Relaxed structures from a DFT study of the asymmetric 41.0° grain boundary (1 -11 7)/(3 -3 1) (Σ57) in L12 Al3Sc

They can include metastable forms and reference structures, such as a clean host or a free molecule. Learned potentials proposed many of the starting structures, and made any amorphous part.

A form of the boundary (300 Al and 100 Sc atoms), relaxed in r2SCAN:
400
Lattice="15.2907 0 -0.0136 5.461 14.2823 -0.0129 3.6937 -7.4585 32.1722" pbc="T T T"
Al 7.107 1.959 0.138
Sc 14.742 1.951 0.169
Al 9.831 9.101 0.155
Al 17.461 9.12 0.156
Al 6.03 5.898 0.417
Sc 13.638 5.87 0.512
Al 8.74 13.035 0.47
Al 16.37 13.036 0.472
Al 4.922 9.833 0.738
Al 2.191 2.665 0.804
Al 9.832 2.677 0.792
Sc 12.542 9.806 0.81
Al 8.751 6.606 1.084
Al 16.365 6.592 1.12
Sc 11.463 13.733 1.095
Al 19.115 13.751 1.093
Sc 4.937 3.383 1.38
Al 12.56 3.376 1.427
Al 7.656 10.534 1.401
Al 15.269 10.526 1.424
Sc 3.82 7.323 1.645
Al 1.101 0.175 1.742
Al 8.729 0.161 1.737
Al 11.466 7.294 1.765
Al 7.667 4.092 2.016
Sc 18.014 11.257 2.01
Al 15.276 4.071 2.083
Al 10.377 11.218 2.051
Sc 11.461 0.882 2.338
Al 6.564 8.041 2.303
Al 3.847 0.884 2.365
Al 14.163 8.004 2.388
Al 2.738 4.79 2.655
Sc 10.377 4.796 2.703
Al 13.088 11.929 2.694
Al 5.469 11.984 2.664
Al 6.571 1.576 2.973
Al 14.211 1.581 3.046
Sc 9.284 8.712 3.011
Al 16.908 8.745 2.962
Al 5.503 5.551 3.169
Sc 8.227 12.684 3.301
Al 15.806 12.651 3.292
Al 13.091 5.497 3.369
Al 4.39 9.48 3.478
Sc 1.662 2.287 3.642
Al 9.299 2.281 3.67
Al 12 9.406 3.692
Al 13.1 -0.874 3.921
Al 8.184 6.24 3.891
Sc 15.81 6.217 3.917
Al 10.945 13.365 3.893
Al 4.401 3.006 4.184
Al 12.074 2.981 4.243
Sc 14.706 10.137 4.248
Al 7.085 10.174 4.176
Al 18.533 6.963 4.388
Sc 8.152 -0.254 4.619
Al 15.869 -0.179 4.609
Al 10.918 6.911 4.662
Sc 7.091 3.716 4.806
Al 17.423 10.903 4.808
Al 9.839 10.796 4.896
Al 14.787 3.678 4.983
Al 10.88 0.421 5.136
Sc 5.967 7.686 5.1
Al 3.329 0.58 5.288
Al 13.631 7.62 5.295
Al 17.474 4.393 5.463
Sc 20.126 11.644 5.487
Al 9.765 4.419 5.594
Al 12.613 11.47 5.615
Al 4.852 5.23 5.728
Al 6.028 1.224 5.814
Al 16.348 8.378 5.754
Al 8.677 8.397 5.948
Sc 13.717 1.195 6.011
Al 19.005 9.065 6.04
Al 7.646 12.251 6.032
Al 15.262 12.19 6.24
Sc 12.529 5.042 6.279
Sc 4.988 -1.335 6.613
Al 12.385 -1.267 6.57
Al 8.635 1.917 6.589
Al 7.649 5.948 6.602
Al 16.593 1.963 6.665
Al 11.241 2.487 6.706
Al 15.252 5.856 6.674
Sc 11.489 9.026 6.655
Al 6.51 9.915 6.851
Sc 4.176 3.01 7.089
Sc 18.005 6.536 7.156
Al 10.209 6.503 7.34
Al 14.376 9.71 7.282
Al 15.58 -0.563 7.438
Al 7.58 -0.591 7.475
Sc 17.265 10.477 7.647
Al 9.128 10.49 7.699
Al 7.025 3.626 7.889
Al 14.669 3.474 8.006
Sc 10.284 0.087 8.136
Al 5.454 5.938 8.152
Al 13.402 7.214 8.27
Al 2.808 -1.169 8.382
Al 19.46 8.443 8.458
Al 12.344 11.025 8.678
Al 12.461 1.757 8.777
Al 17.382 3.645 8.871
Sc 9.99 3.657 8.888
Al 20.374 10.904 8.883
Sc 13.316 -1.023 9.142
Al 3.878 1.197 9.138
Al 8.282 5.936 9.13
Sc 6.922 8.406 9.097
Al 15.945 5.988 9.151
Al 5.563 -1.078 9.294
Al 9.68 8.618 9.736
Sc 6.799 1.43 9.837
Al 11.218 6.222 9.828
Al 5.036 3.723 9.882
Al 17.056 8.496 9.851
Sc 15.321 10.909 9.889
Al 8.288 -1.01 10.01
Al 14.685 1.34 9.963
Al 12.766 4.045 9.954
Al 16.037 -0.99 10.056
Sc 18.717 6.125 10.124
Al 7.872 10.937 10.075
Al 18.169 10.938 10.724
Al 9.478 1.534 10.843
Sc 12.274 8.713 10.846
Al 11.098 -0.923 10.886
Al 17.141 1.534 10.948
Al 7.841 3.883 10.86
Al 6.195 6.29 10.942
Al 13.881 6.335 10.865
Al 10.577 11.058 10.912
Sc 15.47 3.893 11.02
Al 19.896 8.66 11.021
Sc 3.434 -0.851 11.113
Sc 12.229 1.642 11.713
Al 10.57 4.03 11.779
Sc 8.955 6.45 11.803
Al 14.941 8.805 11.846
Al 13.27 11.176 11.845
Al 13.807 -0.769 11.887
Al 6.21 -0.699 11.89
Al 4.589 1.642 11.868
Al 18.181 3.992 11.885
Al 16.549 6.404 11.915
Al 7.317 8.807 11.879
Sc 20.925 11.161 11.884
Al 7.315 1.781 12.741
Sc 5.642 4.145 12.748
Al 11.666 6.566 12.749
Al 16.039 11.285 12.741
Sc 8.93 -0.616 12.807
Al 14.917 1.767 12.821
Al 13.269 4.156 12.775
Al 10.056 8.938 12.759
Sc 17.67 8.898 12.791
Al 16.547 -0.604 12.851
Al 19.304 6.524 12.852
Al 8.39 11.29 12.851
Al 13.276 -2.871 13.721
Al 11.656 -0.474 13.708
Al 10.04 1.908 13.667
Al 8.394 4.282 13.681
Al 6.753 6.653 13.73
Sc 14.369 6.663 13.738
Al 12.755 9.047 13.732
Sc 5.671 -2.847 13.757
Al 4.021 -0.471 13.796
Sc 17.662 1.894 13.781
Al 16.013 4.277 13.785
Al 20.395 9.036 13.759
Sc 11.118 4.416 14.637
Al 9.492 6.794 14.645
Al 8.395 -2.748 14.663
Al 16.02 -2.74 14.698
Al 6.769 -0.351 14.688
Sc 14.382 -0.362 14.685
Al 5.115 2.043 14.682
Al 12.748 2.025 14.656
Al 18.754 4.4 14.693
Al 17.108 6.781 14.699
Sc 7.851 9.167 14.666
Al 15.471 9.167 14.666
Al 3.473 -2.614 15.635
Sc 11.11 -2.612 15.601
Al 9.491 -0.23 15.6
Sc 7.86 2.158 15.578
Al 6.203 4.524 15.587
Al 13.829 4.529 15.643
Al 12.205 6.916 15.611
Sc 19.852 6.905 15.628
Al 10.585 9.29 15.609
Al 18.198 9.283 15.611
Al 17.109 -0.227 15.653
Al 15.467 2.147 15.652
Sc 4.565 -0.099 16.543
Al 10.587 2.277 16.528
Al 8.95 4.659 16.519
Al 7.308 7.033 16.518
Al 20.943 9.42 16.537
Al 6.219 -2.477 16.56
Al 13.831 -2.484 16.562
Al 12.212 -0.11 16.56
Al 18.213 2.282 16.584
Sc 16.556 4.648 16.593
Al 14.926 7.036 16.571
Sc 13.306 9.418 16.57
Al 8.946 -2.361 17.505
Sc 16.566 -2.361 17.506
Al 7.309 0.025 17.472
Al 14.924 0.012 17.526
Al 5.663 2.406 17.478
Sc 13.299 2.39 17.534
Al 11.668 4.78 17.516
Al 19.301 4.763 17.489
Sc 10.035 7.168 17.486
Al 17.647 7.156 17.483
Al 8.397 9.545 17.473
Al 16.021 9.554 17.508
Al 4.022 -2.23 18.413
Al 11.662 -2.242 18.439
Sc 10.048 0.143 18.433
Al 17.664 0.153 18.442
Al 8.404 2.529 18.387
Sc 6.755 4.912 18.39
Al 20.395 7.277 18.375
Al 11.141 9.676 18.45
Sc 18.746 9.653 18.415
Al 16.023 2.524 18.491
Al 14.377 4.898 18.505
Al 12.761 7.28 18.464
Al 5.113 0.282 19.319
Al 7.87 7.41 19.321
Al 21.488 9.798 19.307
Al 8.378 -4.479 19.43
Sc 6.747 -2.092 19.38
Al 14.36 -2.132 19.413
Al 12.751 0.24 19.422
Al 11.147 2.649 19.396
Sc 18.775 2.661 19.423
Al 9.5 5.039 19.35
Al 17.102 5.025 19.431
Sc 15.487 7.422 19.365
Sc 3.492 -4.355 20.288
Al 11.147 -4.371 20.327
Al 9.475 -1.999 20.325
Al 17.1 -2.002 20.292
Al 7.868 0.402 20.256
Al 6.236 2.814 20.286
Al 19.827 5.164 20.303
Al 18.206 7.505 20.282
Al 10.61 7.575 20.285
Sc 15.461 0.356 20.369
Al 13.847 2.776 20.392
Sc 12.187 5.164 20.459
Sc 20.982 7.656 21.059
Al 4.521 -1.854 21.151
Al 18.221 0.516 21.229
Sc 8.947 2.913 21.151
Al 7.276 5.271 21.223
Al 13.84 -4.252 21.259
Sc 12.143 -1.907 21.326
Al 10.535 0.471 21.306
Al 16.576 2.923 21.311
Al 14.938 5.272 21.329
Al 13.318 7.729 21.286
Al 6.247 -4.133 21.447
Sc 5.699 0.681 22.047
Al 16.545 -4.131 22.096
Al 8.38 7.796 22.115
Al 11.651 2.76 22.217
Al 9.731 5.466 22.208
Al 16.128 7.816 22.161
Sc 9.096 -4.104 22.282
Al 7.361 -1.69 22.32
Al 13.199 0.583 22.343
Al 19.381 3.083 22.289
Sc 17.618 5.376 22.334
Al 14.737 -1.812 22.435
Al 18.853 7.884 22.877
Al 8.472 0.818 23.02
Al 16.134 0.869 23.042
Al 20.539 5.609 23.033
Sc 11.101 7.828 23.029
Sc 17.495 -1.601 23.074
Al 4.043 -4.098 23.288
Sc 14.427 3.149 23.283
Al 7.035 3.16 23.3
Al 11.955 5.049 23.394
Al 12.072 -4.219 23.493
Al 4.956 -1.638 23.714
Al 21.608 7.975 23.789
Al 11.014 -0.409 23.901
Al 18.963 0.868 24.02
Sc 14.133 6.719 24.035
Al 9.748 3.332 24.165
Al 17.392 3.18 24.283
Sc 7.152 -3.672 24.524
Al 15.289 -3.684 24.472
Al 8.837 7.369 24.733
Al 16.836 7.396 24.696
Al 14.207 0.303 24.832
Al 10.041 -2.905 24.889
Sc 6.412 0.27 25.015
Sc 20.241 3.796 25.082
Al 17.906 -3.109 25.32
Sc 12.927 -2.22 25.516
Al 9.164 0.95 25.497
Al 13.175 4.319 25.466
Al 7.824 4.843 25.506
Al 16.768 0.858 25.57
Al 15.782 4.889 25.583
Al 12.032 8.073 25.601
Sc 19.429 8.14 25.558
Al 9.155 -5.384 25.932
Sc 11.888 1.764 25.893
Al 16.771 -5.445 26.14
Al 5.412 -2.259 26.132
Al 15.74 -1.591 26.223
Sc 10.7 5.61 26.16
Al 8.069 -1.572 26.417
Al 19.565 1.576 26.443
Al 18.389 5.582 26.358
Al 11.803 -4.664 26.557
Al 14.652 2.387 26.577
Sc 4.291 -4.838 26.684
Al 6.943 2.413 26.708
Al 10.786 -0.814 26.876
Al 21.088 6.226 26.883
Al 13.536 6.384 27.035
Sc 18.449 -0.88 27.072
Al 9.63 3.128 27.188
Al 14.577 -3.991 27.276
Al 6.994 -4.097 27.364
Sc 17.325 3.09 27.365
Al 13.499 -0.105 27.509
Al 8.547 6.985 27.562
Sc 16.265 7.06 27.552
Al 5.883 -0.157 27.783
Sc 9.71 -3.331 27.923
Al 12.343 3.825 27.928
Al 17.331 -3.368 27.995
Al 20.015 3.8 27.987
Al 13.472 -6.559 28.278
Sc 8.606 0.588 28.254
Al 16.233 0.565 28.28
Al 11.316 7.68 28.25
Al 12.417 -2.6 28.479
Al 15.118 4.525 28.501
Sc 22.754 4.519 28.53
Al 20.026 -2.674 28.693
Al 11.326 1.309 28.802
Sc 16.189 -5.878 28.87
Al 8.611 -5.845 28.88
Al 18.913 1.255 29.002
Al 10.205 5.225 29.125
Al 7.508 -1.939 29.209
Sc 15.133 -1.906 29.16
Al 17.846 5.229 29.198
Al 18.948 -5.179 29.507
Al 11.328 -5.123 29.477
Sc 14.04 2.01 29.468
Al 21.678 2.015 29.517
Al 10.254 -1.198 29.783
Sc 12.956 5.924 29.833
Al 20.57 5.921 29.806
Al 17.852 -1.235 29.868
Al 14.04 -4.413 30.12
Al 9.141 2.734 30.088
Sc 6.403 -4.451 30.162
Al 16.749 2.714 30.155
Al 12.95 -0.488 30.407
Al 15.688 6.645 30.434
Al 23.316 6.63 30.429
Sc 20.596 -0.517 30.526
Al 9.148 -3.72 30.747
Al 11.856 3.429 30.744
Al 16.76 -3.728 30.77
Sc 19.48 3.423 30.792
Al 5.302 -6.945 31.078
Sc 12.953 -6.927 31.076
Al 8.052 0.214 31.052
Al 15.666 0.2 31.087
Sc 11.874 -3 31.362
Al 19.495 -3.027 31.434
Al 14.585 4.129 31.38
Al 22.226 4.141 31.368
Al 8.047 -6.23 31.699
Al 15.677 -6.229 31.702
Sc 10.779 0.936 31.659
Al 18.386 0.908 31.754
Al 6.955 -2.314 32.015
Al 14.585 -2.295 32.016
Al 17.309 4.847 32.033
Sc 9.675 4.855 32.002

A form of the boundary (291 Al and 97 Sc atoms), relaxed in r2SCAN:
388
Lattice="15.2907 0 -0.0069 5.461 14.2823 0 2.9465 -4.8828 31.1907" pbc="T T T"
Sc 7.11 1.98 0.136
Al 9.829 9.101 0.144
Al 17.458 9.092 0.143
Al 14.749 1.963 0.202
Sc 6.031 5.906 0.402
Al 13.65 5.885 0.54
Al 8.743 13.032 0.473
Al 16.369 13.021 0.458
Sc 4.909 9.82 0.679
Al 2.206 2.683 0.827
Al 9.835 2.672 0.78
Al 12.54 9.797 0.828
Al 8.755 6.596 1.08
Al 11.466 13.736 1.088
Sc 19.11 13.742 1.065
Al 16.373 6.595 1.161
Al 4.944 3.404 1.405
Sc 12.558 3.381 1.421
Al 7.638 10.529 1.387
Al 15.258 10.508 1.433
Al 8.73 0.166 1.716
Al 3.832 7.305 1.712
Al 1.097 0.198 1.757
Sc 11.458 7.295 1.792
Al 7.674 4.102 2.021
Al 17.998 11.238 1.995
Sc 10.355 11.215 2.074
Al 15.306 4.088 2.15
Al 6.588 8.049 2.223
Al 11.459 0.87 2.344
Sc 3.857 0.915 2.355
Al 14.174 8.009 2.451
Al 5.495 11.965 2.552
Sc 2.757 4.804 2.702
Al 10.39 4.784 2.731
Al 13.083 11.919 2.684
Al 6.581 1.611 2.928
Al 14.209 1.614 3.008
Al 9.271 8.726 3.01
Sc 16.89 8.734 2.993
Al 5.496 5.504 3.216
Al 13.179 5.486 3.336
Sc 15.806 12.647 3.274
Al 8.169 12.663 3.259
Al 4.322 9.474 3.439
Sc 9.263 2.256 3.638
Al 1.68 2.324 3.681
Al 11.965 9.408 3.723
Sc 8.187 6.223 3.892
Al 10.909 13.344 3.89
Al 18.535 13.4 3.868
Al 15.882 6.205 4.079
Al 11.995 2.921 4.214
Sc 7.066 10.139 4.235
Al 4.446 3.091 4.318
Al 14.683 10.149 4.309
Al 8.222 -0.251 4.547
Al 18.542 6.921 4.545
Sc 15.787 -0.143 4.608
Al 10.872 6.923 4.704
Al 5.853 7.701 4.732
Al 17.405 10.889 4.821
Al 7.166 3.733 4.882
Al 9.757 10.882 4.965
Al 3.3 0.487 5.086
Sc 14.837 3.689 5.104
Al 20.113 11.561 5.091
Al 10.922 0.423 5.252
Sc 13.595 7.583 5.361
Sc 12.49 11.603 5.496
Al 9.785 4.369 5.626
Sc 6.11 1.19 5.671
Al 13.494 1.199 5.651
Al 17.714 4.473 5.713
Al 12.376 4.988 5.811
Al 8.856 8.373 5.823
Al 16.291 8.444 5.833
Al 7.646 12.376 5.968
Sc 5.28 5.46 6.113
Sc 19.105 9.12 6.242
Al 15.288 12.353 6.186
Al 8.737 1.87 6.509
Al 16.74 1.963 6.517
Al 11.288 9.135 6.61
Sc 18.371 12.894 6.708
Al 10.289 13.021 6.695
Al 8.12 5.985 6.903
Al 15.842 6.002 7.079
Al 6.629 8.269 7.119
Al 14.116 9.847 7.101
Sc 11.427 2.547 7.197
Al 3.954 1.317 7.438
Al 5.681 10.805 7.371
Al 7.769 -0.888 7.604
Al 16.548 10.658 7.635
Al 13.593 4.191 7.867
Sc 11.088 6.262 7.877
Sc 8.518 10.561 7.896
Al 16.075 -0.928 7.985
Al 18.64 5.915 8.022
Sc 14.499 1.442 8.198
Al 5.151 3.607 8.174
Al 17.353 8.224 8.252
Al 6.806 1.377 8.357
Al 11.174 11.205 8.635
Sc 8.059 3.871 8.888
Al 6.245 6.093 8.922
Sc 11.126 -0.939 8.98
Al 15.897 3.801 8.96
Al 12.546 8.646 8.958
Al 18.642 10.952 9.008
Al 3.626 -0.959 9.065
Al 9.516 1.426 9.073
Al 17.233 1.436 9.116
Al 14.006 6.439 9.059
Sc 4.77 8.49 9.173
Al 13.967 -0.848 9.839
Al 15.199 8.766 9.823
Al 12.316 1.538 9.948
Al 10.728 3.996 9.874
Al 9.066 6.361 9.873
Al 7.516 8.691 9.92
Sc 13.647 11.179 9.887
Al 6.392 -0.767 10.002
Al 3.084 3.926 10.01
Al 5.952 11.085 10.001
Sc 16.72 6.299 10.09
Sc 4.668 1.556 10.151
Sc 13.474 4.082 10.79
Al 11.795 6.485 10.788
Sc 10.249 8.895 10.759
Al 8.61 11.21 10.831
Sc 1.439 -0.698 10.944
Al 9.101 -0.651 10.934
Al 15.053 1.671 10.94
Al 5.841 4.052 10.912
Al 4.157 6.393 10.941
Al 16.281 11.209 10.87
Al 7.47 1.741 10.952
Al 17.87 8.813 10.956
Al 11.849 -0.557 11.815
Al 8.587 4.235 11.774
Sc 6.904 6.569 11.779
Al 14.53 6.595 11.821
Al 12.948 9.007 11.776
Sc 18.977 11.322 11.842
Al 11.346 11.359 11.787
Al 4.191 -0.59 11.877
Sc 10.189 1.831 11.878
Al 17.801 1.808 11.906
Al 16.174 4.18 11.872
Al 5.327 8.951 11.88
Al 11.29 4.343 12.723
Al 9.658 6.721 12.711
Al 8.043 9.083 12.734
Sc 15.659 9.095 12.747
Sc 6.937 -0.425 12.803
Al 14.547 -0.44 12.78
Al 5.279 1.944 12.84
Al 12.912 1.957 12.772
Sc 3.635 4.307 12.824
Al 17.286 6.698 12.823
Al 6.396 11.456 12.786
Al 14.042 11.472 12.77
Al 1.998 -0.323 13.746
Al 9.668 -0.313 13.725
Al 8.036 2.077 13.746
Sc 15.636 2.06 13.743
Al 6.39 4.462 13.716
Al 14.001 4.457 13.7
Al 4.747 6.827 13.721
Sc 12.373 6.845 13.677
Al 10.767 9.223 13.659
Al 18.397 9.214 13.735
Sc 9.126 11.584 13.696
Al 16.757 11.596 13.709
Sc 9.129 4.583 14.632
Al 7.49 6.959 14.624
Al 13.473 9.346 14.627
Al 11.854 11.707 14.638
Al 4.742 -0.194 14.678
Sc 12.386 -0.184 14.676
Al 10.757 2.201 14.67
Al 18.375 2.195 14.695
Al 16.732 4.569 14.676
Al 15.097 6.956 14.653
Sc 5.851 9.345 14.653
Al 19.482 11.714 14.666
Sc 9.112 -2.439 15.596
Al 16.757 -2.439 15.59
Al 7.478 -0.062 15.612
Al 15.102 -0.066 15.618
Sc 5.841 2.328 15.596
Al 13.469 2.319 15.623
Al 11.842 4.702 15.596
Al 19.487 4.702 15.59
Al 10.215 7.085 15.57
Sc 17.843 7.077 15.597
Al 8.582 9.471 15.575
Al 16.206 9.467 15.581
Al 4.202 -2.309 16.527
Sc 17.833 0.06 16.54
Al 8.587 2.448 16.54
Al 6.952 4.836 16.517
Al 5.309 7.21 16.498
Al 12.927 7.203 16.523
Sc 11.298 9.589 16.517
Al 18.943 9.599 16.514
Al 11.831 -2.302 16.555
Al 10.211 0.058 16.566
Al 16.194 2.446 16.569
Sc 14.555 4.821 16.561
Al 15.648 7.328 17.447
Al 21.686 9.728 17.447
Al 6.928 -2.191 17.483
Sc 14.558 -2.179 17.496
Al 5.287 0.191 17.458
Al 12.917 0.182 17.534
Sc 11.311 2.56 17.516
Al 18.937 2.578 17.472
Al 9.683 4.948 17.493
Al 17.294 4.943 17.477
Sc 8.048 7.345 17.45
Al 14.016 9.718 17.468
Al 9.643 -2.068 18.423
Al 17.288 -2.051 18.406
Sc 8.026 0.31 18.446
Al 6.398 2.707 18.37
Sc 20.049 5.098 18.369
Al 10.773 7.448 18.421
Al 18.406 7.461 18.353
Al 9.137 9.844 18.413
Sc 16.747 9.83 18.39
Al 15.641 0.322 18.459
Al 14.026 2.684 18.482
Al 12.394 5.062 18.47
Al 18.358 0.454 19.313
Al 7.51 5.225 19.321
Al 5.883 7.597 19.286
Sc 13.495 7.574 19.315
Al 19.493 9.994 19.316
Al 12.339 -1.954 19.406
Sc 4.707 -1.917 19.351
Al 10.736 0.398 19.417
Al 9.154 2.81 19.372
Sc 16.78 2.836 19.414
Al 15.097 5.17 19.418
Al 11.836 9.961 19.378
Al 5.814 0.592 20.237
Al 16.214 7.664 20.241
Sc 22.246 10.103 20.249
Al 7.404 -1.804 20.323
Al 19.527 3.012 20.252
Al 17.843 5.353 20.281
Al 8.632 7.734 20.253
Al 14.583 10.055 20.259
Al 15.074 -1.805 20.362
Sc 13.435 0.51 20.434
Al 11.889 2.92 20.405
Sc 10.21 5.323 20.402
Sc 19.017 7.849 21.041
Sc 6.964 3.105 21.103
Al 17.732 -1.681 21.192
Al 20.6 5.479 21.183
Al 11.368 7.867 21.245
Al 17.292 10.171 21.191
Sc 10.037 -1.774 21.306
Al 16.168 0.714 21.273
Al 14.618 3.044 21.319
Al 12.956 5.409 21.319
Al 8.485 0.639 21.37
Al 9.717 10.253 21.354
Sc 18.914 0.915 22.02
Al 9.678 2.965 22.134
Al 14.168 7.978 22.12
Al 21.742 7.969 22.07
Al 20.058 10.364 22.127
Al 5.042 -1.547 22.185
Al 11.138 0.759 22.235
Al 7.787 5.603 22.233
Sc 12.558 10.344 22.213
Al 17.439 3.312 22.271
Sc 15.625 5.534 22.305
Al 12.51 -1.8 22.557
Al 16.878 8.028 22.836
Al 6.331 1.181 22.941
Al 18.533 5.798 23.019
Sc 9.185 7.963 22.994
Al 5.044 3.49 23.171
Al 7.609 10.333 23.208
Sc 15.166 -1.157 23.297
Sc 12.597 3.143 23.316
Al 10.091 5.214 23.326
Al 7.136 -1.253 23.558
Al 15.915 10.293 23.589
Al 18.003 -1.4 23.821
Al 19.73 8.088 23.755
Sc 12.257 6.858 23.996
Al 9.569 -0.443 24.091
Al 17.055 1.136 24.074
Al 7.842 3.403 24.114
Al 15.564 3.42 24.289
Al 13.395 -3.616 24.498
Sc 5.313 -3.489 24.485
Al 12.396 0.269 24.583
Al 6.944 7.441 24.676
Al 14.947 7.535 24.684
Al 8.396 -2.948 25.007
Sc 4.579 0.285 24.951
Sc 18.405 3.945 25.08
Al 16.038 -2.971 25.225
Al 7.393 0.961 25.36
Al 14.828 1.032 25.37
Al 11.309 4.417 25.381
Al 5.97 4.932 25.48
Al 10.19 8.205 25.542
Sc 17.574 8.215 25.522
Al 13.9 5.036 25.567
Sc 11.194 -2.199 25.697
Sc 10.089 1.822 25.832
Al 12.762 8.982 25.941
Al 3.571 -2.156 26.102
Sc 8.847 5.716 26.088
Al 20.385 8.917 26.107
Al 13.927 -1.478 26.228
Al 16.518 5.672 26.311
Al 6.279 -1.484 26.372
Al 17.831 1.704 26.461
Al 12.813 2.482 26.489
Al 5.142 2.484 26.648
Sc 7.897 9.547 26.584
Al 15.463 9.655 26.646
Al 9.002 -0.744 26.884
Al 19.238 6.313 26.875
Sc 16.618 -0.735 26.958
Al 11.689 6.484 26.978
Al 7.802 3.199 27.114
Al 5.149 -3.995 27.325
Al 12.776 -3.94 27.303
Sc 15.497 3.182 27.301
Al 11.719 -0.003 27.47
Al 22.004 7.08 27.512
Sc 14.421 7.149 27.554
Al 19.362 -0.069 27.754
Al 15.515 -3.258 27.934
Sc 7.878 -3.242 27.919
Al 10.506 3.919 27.857
Al 18.188 3.901 27.977
Sc 6.794 0.671 28.2
Al 14.414 0.679 28.183
Al 9.475 7.791 28.185
Al 17.104 7.793 28.265
Al 10.602 -2.515 28.509
Al 13.294 4.621 28.461
Sc 20.927 4.601 28.491
Al 18.189 -2.56 28.641
Al 9.51 1.396 28.742
Al 12.226 8.535 28.849
Sc 19.827 8.49 28.838
Al 17.096 1.356 28.969
Al 8.378 5.317 29.043
Sc 13.329 -1.81 29.119
Al 5.686 -1.833 29.198
Al 16.011 5.303 29.172
Sc 12.226 2.11 29.401
Al 22.587 9.207 29.435
Al 19.852 2.1 29.481
Al 14.954 9.238 29.477
Al 8.426 -1.104 29.759
Al 16.046 -1.124 29.806
Sc 11.126 6.024 29.772
Al 18.74 6.001 29.788
Al 7.311 2.81 30.032
Sc 4.574 -4.337 30.128
Al 12.218 -4.332 30.105
Al 14.929 2.809 30.113
Al 11.144 -0.393 30.365
Al 13.849 6.732 30.413
Al 21.478 6.722 30.366
Sc 18.776 -0.416 30.514
Al 7.315 -3.616 30.735
Al 14.941 -3.627 30.72
Al 10.034 3.52 30.653
Sc 17.653 3.499 30.791
Al 6.226 0.313 31.049
Al 13.855 0.304 31.049
Al 8.936 7.441 30.991
Sc 16.574 7.424 31.057
